Relaxed structures from a DFT study of Cd on Hf's site in HfO2 (P21/c)

They can include metastable forms and reference structures, such as a clean host or a free molecule. Learned potentials proposed many of the starting structures, and made any amorphous part.

A periodic cell (CdHf47O96, charge -2), relaxed in HSE06:
144
Lattice="-4.2489 10.3633 -5.2169 4.2489 10.3633 5.2169 11.0918 -5.1816 -5.2374" pbc="T T T"
Hf 7.721 5.381 -8.926
O 6.164 6.545 -7.956
O 6.577 3.936 -7.836
O 6.663 9.04 -7.728
O 8.483 0.735 -7.069
O 3.354 6.052 -7.035
O 8.479 6.057 -7.046
O 8.497 11.244 -7.044
Hf 5.082 4.956 -6.76
Hf 5.076 10.151 -6.756
Cd 7.32 2.435 -6.341
Hf 2.188 7.556 -6.313
Hf 7.305 7.562 -6.329
O 9.054 -1.774 -6.055
O 3.888 3.454 -6.041
O 9.181 3.496 -5.998
O -1.191 8.636 -6.031
O 3.909 8.63 -6.035
O 9.026 8.654 -6.036
O 5.731 6.491 -5.363
O 10.866 11.63 -5.386
O 10.857 -3.942 -5.346
O 10.867 1.245 -5.34
O 0.623 6.439 -5.336
O 10.853 6.443 -5.343
O 0.617 11.618 -5.32
O 5.72 11.629 -5.344
O 5.611 1.188 -5.243
O 6.112 4.034 -5.075
O 1.108 9.111 -5.11
O 6.214 9.126 -5.123
O 2.929 6.908 -4.417
O 8.044 6.906 -4.436
O -2.18 12.098 -4.41
O 2.919 12.11 -4.397
O 8.027 12.081 -4.442
O 8.076 1.709 -4.252
Hf 4.672 2.797 -4.158
Hf 9.739 2.808 -4.154
Hf 4.655 7.988 -4.153
Hf 9.764 -2.372 -4.147
Hf -0.465 7.994 -4.131
Hf 9.762 7.995 -4.141
Hf -0.465 13.174 -4.132
Hf 4.653 13.168 -4.145
Hf 9.767 13.164 -4.146
Hf 6.867 0.242 -3.712
Hf 11.984 0.217 -3.712
Hf 1.762 5.393 -3.691
Hf 6.86 5.408 -3.714
Hf 11.994 5.392 -3.715
Hf 1.758 10.584 -3.697
Hf 6.879 10.577 -3.703
Hf 11.991 10.59 -3.692
Hf 6.865 15.76 -3.708
O 8.589 -0.887 -3.419
O 3.473 4.316 -3.414
O 8.587 4.341 -3.423
O -1.625 9.51 -3.425
O 3.484 9.509 -3.434
O 8.561 9.465 -3.42
O 8.525 14.64 -3.425
O 3.486 14.693 -3.437
O 10.323 11.614 -2.849
O 5.297 1.348 -2.687
O 10.44 1.324 -2.719
O 0.197 6.522 -2.722
O 5.304 6.52 -2.737
O 10.419 6.507 -2.737
O 0.214 11.726 -2.725
O 5.298 11.697 -2.735
O 5.295 16.881 -2.732
O 5.776 -1.342 -2.505
O 0.69 3.837 -2.506
O 5.789 3.848 -2.489
O 10.895 3.846 -2.512
O 0.686 9.035 -2.508
O 5.782 9.025 -2.51
O 10.896 9.002 -2.519
O 0.683 14.224 -2.496
O 5.772 14.206 -2.508
O 7.576 0.818 -1.75
O 2.496 0.862 -1.799
O 12.73 6.034 -1.819
O 2.502 6.053 -1.806
O 7.611 6.057 -1.8
O 2.496 11.219 -1.799
O 7.598 11.222 -1.811
O 2.501 16.406 -1.81
Hf 4.226 -0.21 -1.528
Hf -0.915 4.968 -1.54
Hf 4.22 4.965 -1.538
Hf 9.329 4.967 -1.543
Hf 4.22 10.146 -1.536
Hf -0.88 10.153 -1.516
Hf 9.371 10.192 -1.53
Hf -0.884 15.334 -1.52
Hf 4.221 15.331 -1.532
Hf 1.324 2.378 -1.079
Hf 6.435 2.372 -1.09
Hf 11.549 2.372 -1.105
Hf 1.316 7.565 -1.078
Hf 6.458 7.571 -1.094
Hf 11.556 7.553 -1.104
Hf 1.327 12.744 -1.084
Hf 6.44 12.737 -1.095
Hf 1.331 17.923 -1.095
O 8.16 3.449 -0.825
O 3.049 3.46 -0.809
O 13.269 3.461 -0.826
O 3.067 8.624 -0.824
O 8.17 8.656 -0.81
O 3.059 13.806 -0.833
O 4.889 6.44 -0.128
O 9.981 6.439 -0.128
O 4.866 11.611 -0.125
O 0.249 3.914 0.124
O 5.352 3.928 0.111
O 10.458 3.929 0.093
O 0.348 9.115 0.13
O 5.364 9.113 0.102
O 10.504 9.088 0.094
O 0.242 14.285 0.112
O 5.352 14.295 0.099
O 0.255 19.461 0.08
O 2.089 6.894 0.799
O 7.183 6.923 0.805
O 12.297 6.89 0.788
O 2.076 12.082 0.799
O 7.145 12.115 0.813
O 2.072 17.277 0.799
Hf 3.797 7.987 1.071
Hf 8.913 8.005 1.066
Hf 3.801 13.163 1.077
Hf 6.013 5.403 1.509
Hf 6.013 10.585 1.518
O 2.62 4.317 1.806
O 2.634 9.495 1.8
O 7.731 9.508 1.796
O 2.642 14.661 1.759
O 4.451 6.52 2.476
O 4.441 11.694 2.496
O 4.934 9.026 2.706
Hf 3.362 10.139 3.692
